Relaxed structures: I4/mmm KrF2(101) on Pca21 HfO2(100)

5 cells of KrF2(101) on 3 of HfO2(100), with [13-1] along [011]; the film is strained by +3.4% and −4.2% in the plane and +1.3% along its normal. The learned potential PET-MAD placed the film on the substrate, for up to three pairs of terminations. DFT then relaxed up to 6 Å on each side of the interface, with the rest of the substrate held and the rest of the film rigid, and the same atoms of each slab alone.

The interface (60 F, 42 Hf, 30 Kr and 84 O atoms), relaxed in r2SCAN+rVV10:
216
Lattice="5.0147 5.0371 0 -10.0294 5.0371 0 0 0 53.76" pbc="T T F"
O -5 3.817 6.814
O 0.015 3.817 6.814
O -5 8.854 6.814
O -7.566 6.164 7
O -2.552 6.164 7
O 2.463 6.164 7
Hf -3.812 2.534 7.748
Hf 1.203 2.534 7.748
Hf -3.812 7.571 7.748
Hf -6.237 4.989 7.93
Hf -1.223 4.989 7.93
Hf 3.792 4.989 7.93
O -2.295 3.434 8.617
O 2.72 3.434 8.617
O -2.295 8.472 8.617
O 0.083 1.286 8.865
O -4.932 6.323 8.865
O 0.083 6.323 8.865
O -4.905 3.794 9.404
O 0.11 3.794 9.404
O -4.905 8.831 9.404
O -7.291 5.881 9.742
O -2.277 5.881 9.742
O 2.738 5.881 9.742
Hf -1.196 2.518 10.339
Hf -6.211 7.554 10.339
Hf -1.196 7.554 10.339
Hf -8.851 5.009 10.664
Hf -3.836 5.009 10.664
Hf 1.179 5.009 10.664
O -2.835 3.27 11.235
O 2.18 3.27 11.235
O -2.835 8.307 11.235
O -0.183 1.26 11.656
O -5.198 6.297 11.656
O -0.183 6.297 11.656
O -5.206 3.772 11.963
O -0.191 3.772 11.963
O -5.206 8.809 11.963
O -7.884 5.731 12.45
O -2.869 5.731 12.45
O 2.146 5.731 12.45
Hf -3.849 2.522 12.969
Hf 1.165 2.522 12.969
Hf -3.849 7.559 12.969
Hf -6.18 5.04 13.31
Hf -1.165 5.04 13.31
Hf 3.849 5.04 13.31
O -2.146 3.213 13.828
O 2.869 3.213 13.828
O -2.146 8.25 13.828
O 0.203 1.261 14.365
O -4.812 6.298 14.365
O 0.203 6.298 14.365
O -4.812 3.779 14.524
O 0.203 3.779 14.524
O -4.812 8.816 14.524
O -7.16 5.731 15.062
O -2.146 5.731 15.062
O 2.869 5.731 15.062
Hf -1.165 2.522 15.58
Hf -6.18 7.559 15.58
Hf -1.165 7.559 15.58
Hf -8.864 5.04 15.921
Hf -3.849 5.04 15.921
Hf 1.165 5.04 15.921
O -2.869 3.213 16.439
O 2.146 3.213 16.439
O -2.869 8.25 16.439
O -0.203 1.261 16.977
O -5.218 6.298 16.977
O -0.203 6.298 16.977
O -5.218 3.779 17.136
O -0.203 3.779 17.136
O -5.218 8.816 17.136
O -7.884 5.731 17.673
O -2.869 5.731 17.673
O 2.146 5.731 17.673
Hf -3.849 2.522 18.191
Hf 1.165 2.522 18.191
Hf -3.849 7.559 18.191
Hf -6.18 5.04 18.532
Hf -1.165 5.04 18.532
Hf 3.849 5.04 18.532
O -2.146 3.213 19.051
O 2.869 3.213 19.051
O -2.146 8.25 19.051
O 0.198 1.257 19.56
O -4.814 6.291 19.555
O 0.198 6.296 19.56
O -4.807 3.779 19.768
O 0.206 3.782 19.768
O -4.83 8.817 19.788
O -2.152 5.727 20.293
O 2.851 5.745 20.293
O -7.176 5.754 20.275
Hf -1.17 2.523 20.822
Hf -6.181 7.54 20.833
Hf -1.146 7.55 20.823
Hf -8.845 5.025 21.154
Hf -3.831 5.007 21.151
Hf 1.167 5.034 21.162
O -2.855 8.244 21.619
O -2.873 3.214 21.695
O 2.194 3.267 21.709
O -0.184 1.238 22.119
O -5.16 6.271 22.119
O -0.18 6.279 22.141
O -0.193 3.75 22.394
O -5.26 3.794 22.434
O -5.148 8.812 22.488
O -7.78 5.813 22.874
O -2.802 5.747 22.963
O 2.139 5.796 22.971
Hf -3.762 7.486 23.411
Hf 1.119 2.417 23.507
Hf -3.951 2.515 23.551
Hf 3.768 4.983 23.722
Hf -1.128 4.934 23.821
Hf -6.142 5.106 23.837
O 2.838 3.238 24.318
O -2.256 3.288 24.301
O -2.428 8.595 24.335
O 0.161 1.006 24.631
O -0.064 6.371 24.692
O -5.067 6.655 24.692
F 0.313 3.744 24.893
F -4.754 3.968 24.923
F -2.24 5.437 25.734
F 2.838 5.435 25.723
F -7.163 5.468 25.846
Kr -1.941 7.067 26.872
F -3.684 2.362 27.06
Kr -1.061 1.007 27.246
Kr -6.79 6.923 27.151
Kr -3.836 4.06 27.874
Kr 0.514 4.494 27.879
F -6.825 3.511 28.047
F -6.493 8.288 28.438
F -0.022 1.475 28.732
F -4.029 5.764 28.714
F -1.51 4.778 30.173
F 2.637 5.779 30.236
F -4.297 7.824 30.246
F -5.296 3.697 30.393
F -8.173 6.774 30.354
Kr -1.862 6.312 31.239
Kr -2.783 2.271 31.288
Kr 1.322 3.276 31.324
Kr -5.755 5.277 31.337
Kr -4.756 9.342 31.262
F -0.193 0.795 32.312
F -3.201 3.817 32.312
F 0.81 4.824 32.312
F -6.21 6.839 32.312
F -2.199 7.847 32.312
F -0.844 2.792 33.68
F 3.167 3.799 33.68
F -7.865 4.806 33.68
F -3.853 5.814 33.68
F 0.159 6.821 33.68
Kr -5.253 3.334 34.724
Kr -1.241 4.341 34.724
Kr 2.771 5.349 34.724
Kr -8.262 6.356 34.724
Kr -4.25 7.363 34.724
F -2.645 1.862 35.769
F 1.366 2.87 35.769
F -5.654 4.884 35.769
F -1.642 5.892 35.769
F -4.651 8.914 35.769
F -0.288 0.837 37.137
F -3.297 3.859 37.137
F 0.715 4.866 37.137
F -6.306 6.881 37.137
F -2.294 7.888 37.137
Kr -0.685 2.386 38.181
Kr 3.327 3.394 38.181
Kr -7.705 4.401 38.181
Kr -3.694 5.408 38.181
Kr 0.318 6.416 38.181
F -5.098 2.93 39.226
F -1.086 3.937 39.226
F 2.925 4.944 39.226
F -8.107 5.952 39.226
F -4.095 6.959 39.226
F -2.741 1.904 40.594
F 1.271 2.911 40.594
F -5.75 4.926 40.594
F -1.738 5.934 40.594
F -4.747 8.956 40.594
Kr -0.141 0.342 41.747
Kr -3.15 3.364 41.747
Kr 0.862 4.372 41.747
Kr -6.159 6.387 41.747
Kr -2.147 7.394 41.747
F -0.556 1.811 42.89
F -7.577 3.826 42.89
F -3.565 4.833 42.89
F 0.447 5.841 42.89
F -6.574 7.856 42.89
F -5.209 2.894 44.406
F -1.197 3.901 44.406
F 2.815 4.909 44.406
F -8.217 5.916 44.406
F -4.206 6.924 44.406
Kr -2.637 1.367 45.506
Kr 1.375 2.375 45.506
Kr -5.645 4.39 45.506
Kr -1.634 5.397 45.506
Kr -4.642 8.419 45.506
F -3.068 2.858 46.612
F 0.943 3.866 46.612
F -6.077 5.88 46.612
F -2.065 6.888 46.612
F -5.074 9.91 46.612

The strained slab of I4/mmm KrF2(101) alone (60 F and 30 Kr atoms), relaxed in r2SCAN+rVV10:
90
Lattice="5.0147 5.0371 0 -10.0294 5.0371 0 0 0 33.6" pbc="T T F"
F -3.022 2.472 6.943
F 0.992 3.479 6.947
F -6.027 5.496 6.945
F -2.015 6.503 6.938
F -5.029 9.517 6.951
Kr -0.465 0.959 7.995
Kr -3.474 3.985 7.989
Kr 0.543 4.993 7.993
Kr -6.481 7.007 7.995
Kr -2.467 8.017 7.984
F -0.915 2.49 9.03
F 3.096 3.497 9.036
F -7.938 4.507 9.025
F -3.929 5.514 9.028
F 0.091 6.52 9.036
F 1.486 1.504 10.514
F -5.545 3.52 10.516
F -1.524 4.521 10.523
F 2.486 5.533 10.518
F -4.522 7.553 10.517
Kr -2.958 1.999 11.599
Kr 1.053 3.006 11.598
Kr -5.973 5.023 11.596
Kr -1.956 6.027 11.601
Kr -4.96 9.054 11.596
F -0.379 0.477 12.688
F -3.388 3.499 12.688
F 0.624 4.506 12.688
F -6.397 6.521 12.688
F -2.385 7.529 12.688
F -1.031 2.473 14.056
F 2.981 3.481 14.056
F -8.051 4.488 14.056
F -4.04 5.496 14.056
F -0.028 6.503 14.056
Kr -5.439 3.015 15.101
Kr -1.427 4.023 15.101
Kr 2.584 5.03 15.101
Kr -8.448 6.038 15.101
Kr -4.436 7.045 15.101
F -2.832 1.544 16.145
F 1.18 2.551 16.145
F -5.841 4.566 16.145
F -1.829 5.574 16.145
F -4.838 8.596 16.145
F -0.475 0.518 17.513
F -3.483 3.541 17.513
F 0.528 4.548 17.513
F -6.492 6.563 17.513
F -2.481 7.57 17.513
Kr -0.871 2.068 18.558
Kr -7.892 4.083 18.558
Kr -3.88 5.09 18.558
Kr 0.132 6.098 18.558
Kr -6.889 8.113 18.558
F -1.273 3.619 19.602
F 2.739 4.626 19.602
F -8.293 5.634 19.602
F -4.282 6.641 19.602
F -0.27 7.649 19.602
F -2.928 1.586 20.97
F 1.084 2.593 20.97
F -5.936 4.608 20.97
F -1.925 5.615 20.97
F -4.933 8.638 20.97
Kr -3.336 3.046 22.123
Kr 0.675 4.054 22.123
Kr 4.687 5.061 22.123
Kr -6.345 6.069 22.123
Kr -2.333 7.076 22.123
F -0.743 1.493 23.267
F -3.752 4.515 23.267
F 0.26 5.523 23.267
F -6.76 7.538 23.267
F -2.749 8.545 23.267
F -1.383 3.583 24.782
F 2.628 4.591 24.782
F -8.404 5.598 24.782
F -4.392 6.606 24.782
F -0.38 7.613 24.782
Kr 1.189 2.057 25.882
Kr -5.832 4.072 25.882
Kr -1.82 5.079 25.882
Kr 2.192 6.086 25.882
Kr -4.829 8.101 25.882
F -3.255 2.54 26.988
F 0.757 3.547 26.988
F -6.264 5.562 26.988
F -2.252 6.57 26.988
F -5.261 9.592 26.988
